Relaxed structures from a DFT study of the bcc Mo(110) / 28.4 O atoms per nm² / fcc Cu(111) junction

They can include metastable forms and reference structures, such as a clean host or a free molecule. Learned potentials proposed many of the starting structures, and made any amorphous part.

The stack (Cu70Mo62O22), relaxed in r2SCAN under constraints:
154
Lattice="6.7783 0 0 -0.1807 11.4159 0 0 0 37" pbc="T T F"
Mo 2.149 0.519 6.5
Mo 6.446 1.557 6.5
Mo 3.964 2.595 6.5
Mo 1.483 3.632 6.5
Mo 5.78 4.67 6.5
Mo 3.299 5.708 6.5
Mo 0.818 6.746 6.5
Mo 5.115 7.784 6.5
Mo 2.633 8.821 6.5
Mo 0.152 9.859 6.5
Mo 4.449 10.897 6.5
Mo 0 0 8.729
Mo 4.297 1.038 8.729
Mo 1.816 2.076 8.729
Mo 6.113 3.113 8.729
Mo 3.632 4.151 8.729
Mo 1.15 5.189 8.729
Mo 5.447 6.227 8.729
Mo 2.966 7.265 8.729
Mo 0.485 8.302 8.729
Mo 4.782 9.34 8.729
Mo 2.301 10.378 8.729
Mo 6.452 1.556 10.948
Mo 3.957 2.59 10.948
Mo 1.483 3.632 10.945
Mo 5.782 4.676 10.934
Mo 2.14 0.508 10.954
Mo 3.306 5.71 10.95
Mo 0.826 6.751 10.954
Mo 5.115 7.787 10.965
Mo 2.63 8.822 10.96
Mo 0.147 9.855 10.962
Mo 4.446 10.894 10.953
Mo 0.038 0 13.214
Mo 4.312 1.054 13.165
Mo 1.849 2.061 13.189
Mo 6.136 3.108 13.156
Mo 3.686 4.165 13.171
Mo 1.203 5.208 13.169
Mo 5.478 6.246 13.188
Mo 3.003 7.279 13.234
Mo 0.513 8.313 13.225
Mo 4.817 9.332 13.216
Mo 2.311 10.384 13.223
Mo 1.663 3.618 15.301
Mo 5.939 4.705 15.316
Mo 4.548 11.012 15.318
Mo 6.584 1.697 15.436
Mo 0.969 6.836 15.45
Mo 2.253 0.53 15.529
Mo 4.101 2.594 15.46
Mo 3.45 5.729 15.456
Mo 5.259 7.739 15.501
Mo 2.77 8.902 15.487
Mo 0.295 9.815 15.49
O 2.548 7.166 16.639
O 4.367 9.373 16.641
O 6.083 11.368 16.613
O 5.612 3.16 16.697
O 3.091 4.001 16.705
O 0.712 5.018 16.716
O 3.825 0.9 16.773
O 1.282 2.125 16.784
O 5.026 5.939 16.753
O -0.006 8.143 16.753
O 1.667 10.276 16.955
Mo 4.746 11.057 18.132
Mo 1.592 3.768 18.207
Mo 6.108 4.711 18.228
O 4.617 7.715 18.891
O 6.156 9.991 18.868
O 5.275 1.256 18.97
Mo 1.398 10.04 18.979
O 3.355 10.407 19.002
O 2.232 5.332 19.06
O -0.084 6.258 19.137
O 1.85 8.118 19.29
Mo 6.562 8.114 19.388
O 2.817 2.701 19.466
Mo 3.247 6.776 19.546
Mo 4.636 2.898 19.629
O 0.156 3.467 19.574
O 4.629 4.841 19.649
O 1.416 0.002 20.198
Cu 0.226 3.686 21.618
Cu 0.707 1.217 21.696
Cu 2.673 2.875 21.66
Cu 4.59 4.594 21.727
Cu 6.5 6.208 21.667
Cu 1.625 7.79 21.716
Cu 3.182 0.42 21.79
Cu 2.127 5.362 21.759
Cu 5.939 8.588 21.814
Cu 3.55 9.399 21.824
Cu 1.051 10.174 21.793
Cu 5.087 2.061 21.911
Cu 4.018 6.996 21.895
Cu 5.386 11.03 21.861
Cu 1.218 2.652 23.702
Cu 0.678 5.083 23.735
Cu 1.722 0.205 23.82
Cu 3.617 1.836 23.845
Cu 5.574 3.493 23.821
Cu 3.142 4.275 23.769
Cu 5.065 5.915 23.819
Cu 0.178 7.526 23.828
Cu 2.071 9.168 23.824
Cu 3.978 10.815 23.844
Cu 6.113 1.022 23.852
Cu 2.582 6.722 23.868
Cu 4.522 8.364 23.894
Cu 6.429 9.982 23.865
Cu 1.697 4.039 25.835
Cu 4.654 0.789 25.89
Cu 2.201 1.606 25.877
Cu 6.577 2.419 25.873
Cu 4.131 3.229 25.875
Cu 6.053 4.856 25.885
Cu 3.614 5.663 25.877
Cu 1.164 6.47 25.881
Cu 5.521 7.296 25.9
Cu 3.073 8.118 25.903
Cu 0.65 8.923 25.897
Cu 4.988 9.761 25.904
Cu 2.556 10.567 25.885
Cu 0.13 11.379 25.903
Cu 3.226 0.54 27.941
Cu 0.792 1.356 27.941
Cu 5.137 2.171 27.941
Cu 2.703 2.987 27.941
Cu 0.269 3.802 27.941
Cu 4.614 4.617 27.941
Cu 2.18 5.433 27.941
Cu 6.525 6.248 27.941
Cu 4.091 7.064 27.941
Cu 1.657 7.879 27.941
Cu 6.002 8.694 27.941
Cu 3.568 9.51 27.941
Cu 1.134 10.325 27.941
Cu 5.479 11.141 27.941
Cu 1.795 0.306 30.007
Cu 6.14 1.121 30.007
Cu 3.706 1.936 30.007
Cu 1.272 2.752 30.007
Cu 5.617 3.567 30.007
Cu 3.183 4.383 30.007
Cu 0.749 5.198 30.007
Cu 5.094 6.013 30.007
Cu 2.66 6.829 30.007
Cu 0.226 7.644 30.007
Cu 4.571 8.46 30.007
Cu 2.137 9.275 30.007
Cu 6.482 10.091 30.007
Cu 4.048 10.906 30.007

The stack (Cu70Mo62O22), relaxed in r2SCAN under constraints:
154
Lattice="6.7783 0 0 -0.1807 11.4159 0 0 0 37" pbc="T T F"
Mo 2.149 0.519 6.5
Mo 6.446 1.557 6.5
Mo 3.964 2.595 6.5
Mo 1.483 3.632 6.5
Mo 5.78 4.67 6.5
Mo 3.299 5.708 6.5
Mo 0.818 6.746 6.5
Mo 5.115 7.784 6.5
Mo 2.633 8.821 6.5
Mo 0.152 9.859 6.5
Mo 4.449 10.897 6.5
Mo 0 0 8.729
Mo 4.297 1.038 8.729
Mo 1.816 2.076 8.729
Mo 6.113 3.113 8.729
Mo 3.632 4.151 8.729
Mo 1.15 5.189 8.729
Mo 5.447 6.227 8.729
Mo 2.966 7.265 8.729
Mo 0.485 8.302 8.729
Mo 4.782 9.34 8.729
Mo 2.301 10.378 8.729
Mo 1.486 3.619 10.948
Mo 5.777 4.663 10.94
Mo 3.304 5.702 10.933
Mo 0.817 6.745 10.941
Mo 5.123 7.788 10.949
Mo 2.634 8.821 10.949
Mo 2.149 0.507 10.967
Mo 6.447 1.554 10.974
Mo 3.951 2.578 10.964
Mo 0.155 9.874 10.956
Mo 4.449 10.897 10.965
Mo 1.136 5.173 13.122
Mo 2.968 7.264 13.14
Mo 1.776 2.064 13.246
Mo 6.064 3.084 13.186
Mo 3.611 4.158 13.176
Mo 5.389 6.217 13.159
Mo 0.446 8.31 13.183
Mo 4.756 9.345 13.219
Mo 2.272 10.407 13.239
Mo 6.747 0.003 13.257
Mo 4.271 1.038 13.256
Mo 0.704 6.728 15.199
Mo 1.384 3.562 15.279
Mo 5.716 4.637 15.344
Mo 2.516 8.723 15.336
Mo 6.312 1.435 15.547
Mo 3.841 2.572 15.458
Mo 3.119 5.701 15.476
Mo 4.97 7.806 15.453
Mo 0.023 9.908 15.488
Mo 4.328 10.802 15.543
Mo 2.042 0.455 15.561
O 4.212 4.314 16.647
O 6.07 6.274 16.593
O 6.684 3.316 16.669
O 0.988 8.285 16.694
O 4.69 1.158 16.819
O 2.292 2.423 16.819
O 3.471 7.437 16.781
O 5.328 9.419 16.754
O 2.784 10.248 16.752
O 0.56 0.111 16.91
O 2.037 5.185 17.319
Mo 0.678 6.655 18.127
Mo 2.35 8.457 18.255
Mo 1.076 3.571 18.378
Mo 3.536 4.406 18.552
Mo 4.179 1.234 18.898
O 4.748 3.017 18.874
O 2.613 0.438 19.004
O 0.418 1.999 18.973
O 6.154 7.62 18.974
O 1.044 9.584 19.037
O 5.249 11.313 18.998
Mo 0.636 0.048 19.081
O 0.231 4.97 19.263
O 3.852 8.972 19.386
Mo 5.753 9.415 19.375
O 4.115 5.695 19.54
O 1.98 7.053 19.537
O 2.438 3.429 19.898
Cu -0.005 5.346 21.414
Cu 3.845 8.752 21.4
Cu 5.329 1.299 21.531
Cu 2.961 2.127 21.507
Cu 4.343 6.193 21.469
Cu 1.908 7.054 21.482
Cu 6.252 7.853 21.542
Cu 1.327 9.534 21.489
Cu 1 0.527 21.646
Cu 2.389 4.55 21.649
Cu 3.241 11.153 21.576
Cu 0.452 2.894 21.655
Cu 4.887 3.719 21.651
Cu 5.77 10.326 21.701
Cu 5.343 5.198 23.547
Cu 0.483 6.784 23.527
Cu 4.791 7.621 23.523
Cu 2.388 8.436 23.495
Cu 3.927 1.098 23.607
Cu 1.531 1.912 23.638
Cu 3.421 3.543 23.644
Cu 0.966 4.36 23.611
Cu 2.903 5.995 23.554
Cu 4.268 10.055 23.608
Cu 1.841 10.857 23.622
Cu 6.361 0.289 23.684
Cu 5.848 2.712 23.66
Cu -0.042 9.219 23.655
Cu 1.475 5.75 25.647
Cu 5.821 6.574 25.624
Cu 3.381 7.38 25.629
Cu 0.966 8.174 25.646
Cu 4.926 0.033 25.68
Cu 2.508 0.844 25.671
Cu 0.081 1.676 25.693
Cu 4.418 2.481 25.68
Cu 1.985 3.311 25.68
Cu 6.328 4.133 25.664
Cu 3.91 4.946 25.652
Cu 5.283 8.998 25.658
Cu 2.852 9.806 25.662
Cu 0.423 10.629 25.683
Cu 1.085 0.615 27.719
Cu 5.43 1.43 27.719
Cu 2.996 2.246 27.719
Cu 0.562 3.061 27.719
Cu 4.907 3.877 27.719
Cu 2.473 4.692 27.719
Cu 0.039 5.507 27.719
Cu 4.384 6.323 27.719
Cu 1.95 7.138 27.719
Cu 6.295 7.954 27.719
Cu 3.861 8.769 27.719
Cu 1.427 9.584 27.719
Cu 5.772 10.4 27.719
Cu 3.338 11.215 27.719
Cu 6.433 0.38 29.784
Cu 3.999 1.196 29.784
Cu 1.565 2.011 29.784
Cu 5.91 2.826 29.784
Cu 3.476 3.642 29.784
Cu 1.042 4.457 29.784
Cu 5.387 5.273 29.784
Cu 2.953 6.088 29.784
Cu 0.519 6.903 29.784
Cu 4.864 7.719 29.784
Cu 2.43 8.534 29.784
Cu -0.004 9.35 29.784
Cu 4.341 10.165 29.784
Cu 1.907 10.981 29.784

The stack (Cu70Mo63O22), relaxed in r2SCAN under constraints:
155
Lattice="6.7783 0 0 -0.1807 11.4159 0 0 0 37" pbc="T T F"
Mo 2.149 0.519 6.5
Mo 6.446 1.557 6.5
Mo 3.964 2.595 6.5
Mo 1.483 3.632 6.5
Mo 5.78 4.67 6.5
Mo 3.299 5.708 6.5
Mo 0.818 6.746 6.5
Mo 5.115 7.784 6.5
Mo 2.633 8.821 6.5
Mo 0.152 9.859 6.5
Mo 4.449 10.897 6.5
Mo 0 0 8.729
Mo 4.297 1.038 8.729
Mo 1.816 2.076 8.729
Mo 6.113 3.113 8.729
Mo 3.632 4.151 8.729
Mo 1.15 5.189 8.729
Mo 5.447 6.227 8.729
Mo 2.966 7.265 8.729
Mo 0.485 8.302 8.729
Mo 4.782 9.34 8.729
Mo 2.301 10.378 8.729
Mo 1.474 3.622 10.949
Mo 5.77 4.663 10.941
Mo 3.3 5.704 10.936
Mo 0.821 6.751 10.943
Mo 5.122 7.798 10.939
Mo 2.15 0.512 10.967
Mo 6.444 1.544 10.971
Mo 3.957 2.573 10.966
Mo 2.64 8.831 10.953
Mo 0.164 9.871 10.968
Mo 4.447 10.898 10.974
Mo 1.108 5.18 13.12
Mo 5.426 6.236 13.133
Mo 2.96 7.273 13.143
Mo 1.784 2.044 13.239
Mo 6.055 3.087 13.204
Mo 3.586 4.149 13.163
Mo 0.45 8.312 13.181
Mo 4.777 9.351 13.22
Mo 4.275 1.04 13.268
Mo 2.298 10.389 13.259
Mo 6.577 11.409 13.258
Mo 3.182 5.678 15.241
Mo 1.346 3.513 15.281
Mo 5.627 4.703 15.29
Mo 0.705 6.743 15.281
Mo 2.517 8.776 15.337
Mo 3.85 2.563 15.497
Mo 5.011 7.777 15.459
Mo 0.067 9.905 15.493
Mo 2.066 0.49 15.575
Mo 6.318 1.428 15.552
Mo 4.365 10.823 15.567
O 6.599 3.3 16.715
O 1.696 5.389 16.714
O 5.372 9.411 16.719
O 4.732 1.204 16.85
O 2.266 2.464 16.82
O 4.133 4.42 16.766
O 6.038 6.309 16.774
O 1.108 8.204 16.81
O 2.873 10.196 16.801
O 3.65 7.343 16.949
O 0.611 0.134 16.956
Mo 1.258 3.811 18.231
Mo 5.695 4.683 18.178
Mo 3.08 5.795 18.294
Mo 0.694 6.564 18.32
Mo 2.672 8.517 18.294
O 2.84 0.599 18.94
Mo 0.919 0.273 18.981
O 1.281 9.708 19.04
O 5.675 0.056 19.13
Mo 4.421 1.414 19.107
O 5.085 3.121 19.127
O 0.794 2.229 19.291
O 4.124 9.039 19.345
O 4.665 5.855 19.412
O 6.446 7.699 19.431
O 2.73 4.214 19.459
Mo 6.103 9.605 19.497
O 0.306 5.012 19.606
O 2.205 7.002 19.66
Cu 0.747 2.442 21.373
Cu 5.081 3.28 21.422
Cu 2.692 4.144 21.437
Cu 4.608 5.834 21.41
Cu 6.477 7.517 21.488
Cu 4.044 8.382 21.473
Cu 5.549 0.868 21.601
Cu 3.176 1.682 21.571
Cu 0.24 4.975 21.554
Cu 2.173 6.691 21.592
Cu 1.57 9.131 21.641
Cu 1.205 0.067 21.664
Cu 3.468 10.733 21.667
Cu 5.943 9.929 21.861
Cu 6.115 2.352 23.537
Cu 1.256 3.94 23.514
Cu 5.558 4.77 23.506
Cu 3.158 5.57 23.524
Cu 5.04 7.214 23.512
Cu 1.733 1.526 23.596
Cu 3.668 3.151 23.556
Cu 0.702 6.388 23.56
Cu 2.625 8.026 23.601
Cu 4.172 0.699 23.675
Cu 0.184 8.798 23.71
Cu 4.474 9.654 23.712
Cu 2.06 10.475 23.687
Cu 6.404 11.331 23.75
Cu 6.583 3.735 25.627
Cu 4.151 4.539 25.642
Cu 1.716 5.339 25.637
Cu 6.048 6.16 25.633
Cu 3.622 6.963 25.645
Cu 2.733 0.468 25.687
Cu 0.315 1.306 25.694
Cu 4.674 2.105 25.654
Cu 2.236 2.916 25.651
Cu 1.192 7.763 25.691
Cu 5.511 8.587 25.694
Cu 3.067 9.407 25.712
Cu 0.645 10.233 25.715
Cu 4.976 11.055 25.729
Cu 1.32 0.216 27.731
Cu 5.664 1.032 27.731
Cu 3.231 1.847 27.731
Cu 0.797 2.663 27.731
Cu 5.141 3.478 27.731
Cu 2.708 4.293 27.731
Cu 0.274 5.109 27.731
Cu 4.618 5.924 27.731
Cu 2.185 6.74 27.731
Cu 6.529 7.555 27.731
Cu 4.096 8.371 27.731
Cu 1.662 9.186 27.731
Cu 6.006 10.001 27.731
Cu 3.573 10.817 27.731
Cu 4.233 0.797 29.796
Cu 1.8 1.612 29.796
Cu 6.144 2.428 29.796
Cu 3.711 3.243 29.796
Cu 1.277 4.059 29.796
Cu 5.621 4.874 29.796
Cu 3.188 5.69 29.796
Cu 0.754 6.505 29.796
Cu 5.098 7.32 29.796
Cu 2.665 8.136 29.796
Cu 0.231 8.951 29.796
Cu 4.576 9.767 29.796
Cu 2.142 10.582 29.796
Cu 6.486 11.397 29.796

The stack (Cu70Mo62O22), relaxed in r2SCAN under constraints:
154
Lattice="6.7783 0 0 -0.1807 11.4159 0 0 0 37" pbc="T T F"
Mo 2.149 0.519 6.5
Mo 6.446 1.557 6.5
Mo 3.964 2.595 6.5
Mo 1.483 3.632 6.5
Mo 5.78 4.67 6.5
Mo 3.299 5.708 6.5
Mo 0.818 6.746 6.5
Mo 5.115 7.784 6.5
Mo 2.633 8.821 6.5
Mo 0.152 9.859 6.5
Mo 4.449 10.897 6.5
Mo 0 0 8.729
Mo 4.297 1.038 8.729
Mo 1.816 2.076 8.729
Mo 6.113 3.113 8.729
Mo 3.632 4.151 8.729
Mo 1.15 5.189 8.729
Mo 5.447 6.227 8.729
Mo 2.966 7.265 8.729
Mo 0.485 8.302 8.729
Mo 4.782 9.34 8.729
Mo 2.301 10.378 8.729
Mo 1.489 3.624 10.945
Mo 5.78 4.665 10.949
Mo 3.302 5.708 10.938
Mo 0.816 6.748 10.948
Mo 5.117 7.783 10.949
Mo 2.154 0.508 10.969
Mo 6.451 1.558 10.963
Mo 3.952 2.588 10.957
Mo 2.63 8.822 10.959
Mo 0.149 9.87 10.954
Mo 4.451 10.895 10.963
Mo 6.766 0 13.235
Mo 4.266 1.038 13.238
Mo 1.799 2.065 13.227
Mo 6.077 3.101 13.163
Mo 3.625 4.168 13.178
Mo 1.14 5.167 13.157
Mo 5.384 6.225 13.182
Mo 2.961 7.269 13.174
Mo 0.442 8.309 13.185
Mo 4.758 9.338 13.215
Mo 2.271 10.402 13.228
Mo 0.696 6.753 15.222
Mo 1.399 3.578 15.281
Mo 6.403 1.436 15.418
Mo 3.841 2.714 15.382
Mo 5.709 4.656 15.372
Mo 2.512 8.74 15.369
Mo 4.94 7.8 15.493
Mo 0.044 9.918 15.507
Mo 4.358 10.682 15.46
Mo 3.127 5.694 15.562
Mo 2.108 0.494 15.656
O 4.79 1.162 16.509
O 6.044 6.293 16.599
O 6.71 3.31 16.659
O 4.252 4.328 16.749
O 0.966 8.306 16.693
O 3.408 7.463 16.828
O 5.358 9.407 16.814
O 0.513 0.135 16.906
O 2.385 2.306 16.89
O 2.857 10.341 16.897
O 1.99 5.068 17.398
Mo 3.591 0.867 18.062
Mo 0.591 6.664 18.151
Mo 2.191 8.5 18.323
Mo 0.873 3.588 18.489
Mo 3.372 4.143 18.605
O 4.24 2.512 18.82
O 4.859 11.31 18.836
O 6.025 7.642 18.934
O 0.082 2.06 19.04
O 0.828 9.629 19.02
Mo 0.281 0.091 19.141
O 2.221 0.465 19.096
Mo 5.522 9.446 19.237
O 0.048 5.019 19.312
O 3.656 8.97 19.481
O 1.872 7.063 19.583
O 4.004 5.378 19.663
O 2.144 3.437 20.066
Cu 6.639 5.437 21.465
Cu 4.202 6.236 21.475
Cu 1.751 7.135 21.528
Cu 6.102 7.928 21.531
Cu 3.728 8.795 21.465
Cu 1.227 9.597 21.544
Cu 5.279 1.382 21.606
Cu 2.84 2.21 21.607
Cu 5.657 10.405 21.62
Cu 3.171 11.218 21.649
Cu 0.922 0.582 21.661
Cu 0.369 2.982 21.684
Cu 4.775 3.811 21.697
Cu 2.262 4.654 21.71
Cu 5.631 6.515 23.534
Cu 3.217 7.339 23.528
Cu 1.28 5.739 23.61
Cu 0.77 8.159 23.582
Cu 5.107 8.964 23.605
Cu 2.686 9.761 23.588
Cu 2.354 0.823 23.664
Cu 6.696 1.622 23.688
Cu 4.253 2.437 23.651
Cu 1.826 3.257 23.701
Cu 6.188 4.094 23.654
Cu 3.725 4.911 23.657
Cu 0.269 10.591 23.692
Cu 4.61 11.404 23.664
Cu 6.208 0.236 25.715
Cu 3.783 1.054 25.709
Cu 1.349 1.865 25.723
Cu 5.686 2.692 25.704
Cu 3.263 3.507 25.711
Cu 0.819 4.33 25.708
Cu 5.167 5.142 25.689
Cu 2.72 5.959 25.686
Cu 0.28 6.769 25.666
Cu 4.63 7.568 25.659
Cu 2.204 8.382 25.667
Cu 6.544 9.193 25.688
Cu 4.108 10.01 25.689
Cu 1.703 10.828 25.7
Cu 0.858 0.478 27.75
Cu 5.203 1.293 27.75
Cu 2.769 2.108 27.75
Cu 0.335 2.924 27.75
Cu 4.68 3.739 27.75
Cu 2.246 4.555 27.75
Cu 6.591 5.37 27.75
Cu 4.157 6.185 27.75
Cu 1.723 7.001 27.75
Cu 6.068 7.816 27.75
Cu 3.634 8.632 27.75
Cu 1.2 9.447 27.75
Cu 5.545 10.263 27.75
Cu 3.111 11.078 27.75
Cu 2.289 0.712 29.815
Cu 6.633 1.528 29.815
Cu 4.2 2.343 29.815
Cu 1.766 3.158 29.815
Cu 6.111 3.974 29.815
Cu 3.677 4.789 29.815
Cu 1.243 5.605 29.815
Cu 5.588 6.42 29.815
Cu 3.154 7.236 29.815
Cu 0.72 8.051 29.815
Cu 5.065 8.866 29.815
Cu 2.631 9.682 29.815
Cu 0.197 10.497 29.815
Cu 4.542 11.313 29.815

The stack (Cu70Mo62O22), relaxed in r2SCAN under constraints:
154
Lattice="6.7783 0 0 -0.1807 11.4159 0 0 0 37" pbc="T T F"
Mo 2.149 0.519 6.5
Mo 6.446 1.557 6.5
Mo 3.964 2.595 6.5
Mo 1.483 3.632 6.5
Mo 5.78 4.67 6.5
Mo 3.299 5.708 6.5
Mo 0.818 6.746 6.5
Mo 5.115 7.784 6.5
Mo 2.633 8.821 6.5
Mo 0.152 9.859 6.5
Mo 4.449 10.897 6.5
Mo 0 0 8.729
Mo 4.297 1.038 8.729
Mo 1.816 2.076 8.729
Mo 6.113 3.113 8.729
Mo 3.632 4.151 8.729
Mo 1.15 5.189 8.729
Mo 5.447 6.227 8.729
Mo 2.966 7.265 8.729
Mo 0.485 8.302 8.729
Mo 4.782 9.34 8.729
Mo 2.301 10.378 8.729
Mo 1.489 3.624 10.945
Mo 5.78 4.665 10.948
Mo 3.301 5.708 10.938
Mo 0.815 6.748 10.948
Mo 5.116 7.782 10.948
Mo 2.153 0.508 10.968
Mo 6.451 1.558 10.962
Mo 3.952 2.588 10.956
Mo 2.63 8.821 10.958
Mo 0.149 9.87 10.953
Mo 4.451 10.895 10.961
Mo 6.765 0 13.234
Mo 4.265 1.038 13.237
Mo 1.798 2.065 13.226
Mo 6.076 3.101 13.164
Mo 3.624 4.168 13.178
Mo 1.138 5.167 13.158
Mo 5.383 6.224 13.182
Mo 2.959 7.269 13.174
Mo 0.44 8.309 13.184
Mo 4.757 9.338 13.214
Mo 2.27 10.402 13.226
Mo 0.694 6.752 15.222
Mo 1.399 3.576 15.281
Mo 6.4 1.436 15.416
Mo 3.842 2.716 15.384
Mo 5.705 4.655 15.375
Mo 2.509 8.738 15.367
Mo 4.939 7.798 15.491
Mo 0.042 9.918 15.503
Mo 4.355 10.684 15.458
Mo 3.127 5.691 15.566
Mo 2.107 0.493 15.652
O 4.792 1.165 16.51
O 6.042 6.293 16.599
O 6.71 3.316 16.66
O 0.963 8.306 16.69
O 4.25 4.328 16.759
O 3.407 7.463 16.828
O 5.355 9.407 16.807
O 0.511 0.134 16.901
O 2.384 2.301 16.884
O 2.856 10.341 16.895
O 1.993 5.069 17.407
Mo 3.587 0.863 18.057
Mo 0.59 6.664 18.148
Mo 2.189 8.503 18.318
Mo 0.871 3.592 18.492
Mo 3.369 4.145 18.617
O 4.226 2.508 18.827
O 4.858 11.309 18.834
O 6.025 7.644 18.927
O 0.078 2.062 19.037
O 0.826 9.63 19.014
Mo 0.28 0.094 19.138
O 2.215 0.465 19.091
Mo 5.522 9.446 19.244
O 0.045 5.026 19.314
O 3.656 8.972 19.472
O 1.876 7.065 19.578
O 4.004 5.367 19.695
O 2.131 3.444 20.085
Cu 6.654 5.469 21.473
Cu 4.229 6.28 21.487
Cu 1.79 7.161 21.52
Cu 6.132 7.966 21.54
Cu 3.742 8.828 21.454
Cu 1.238 9.627 21.534
Cu 5.292 1.401 21.602
Cu 2.861 2.229 21.599
Cu 5.665 10.433 21.612
Cu 0.927 0.615 21.655
Cu 0.373 3.016 21.667
Cu 4.781 3.826 21.693
Cu 2.279 4.688 21.7
Cu 3.168 11.235 21.652
Cu 4.69 7.712 23.547
Cu 2.286 8.542 23.542
Cu 3.842 1.21 23.635
Cu 5.239 5.305 23.603
Cu 2.799 6.103 23.601
Cu 0.37 6.896 23.559
Cu 4.202 10.149 23.628
Cu 6.279 0.371 23.693
Cu 1.427 2.006 23.683
Cu 5.764 2.821 23.678
Cu 3.32 3.653 23.692
Cu 0.866 4.466 23.66
Cu -0.147 9.331 23.65
Cu 1.754 10.964 23.662
Cu 0.936 0.611 25.721
Cu 5.268 1.436 25.712
Cu 2.849 2.248 25.721
Cu 0.409 3.069 25.718
Cu 4.758 3.893 25.708
Cu 2.31 4.708 25.708
Cu 6.652 5.52 25.695
Cu 4.219 6.33 25.684
Cu 1.782 7.146 25.665
Cu 6.126 7.943 25.673
Cu 3.695 8.76 25.672
Cu 1.279 9.573 25.7
Cu 5.613 10.388 25.708
Cu 3.188 11.212 25.701
Cu 4.787 0.041 27.755
Cu 2.354 0.857 27.755
Cu 6.698 1.672 27.755
Cu 4.264 2.487 27.755
Cu 1.831 3.303 27.755
Cu 6.175 4.118 27.755
Cu 3.741 4.934 27.755
Cu 1.308 5.749 27.755
Cu 5.652 6.564 27.755
Cu 3.219 7.38 27.755
Cu 0.785 8.195 27.755
Cu 5.129 9.011 27.755
Cu 2.696 9.826 27.755
Cu 0.262 10.642 27.755
Cu 6.218 0.276 29.82
Cu 3.784 1.091 29.82
Cu 1.351 1.907 29.82
Cu 5.695 2.722 29.82
Cu 3.261 3.538 29.82
Cu 0.828 4.353 29.82
Cu 5.172 5.168 29.82
Cu 2.739 5.984 29.82
Cu 0.305 6.799 29.82
Cu 4.649 7.615 29.82
Cu 2.216 8.43 29.82
Cu 6.56 9.245 29.82
Cu 4.127 10.061 29.82
Cu 1.693 10.876 29.82
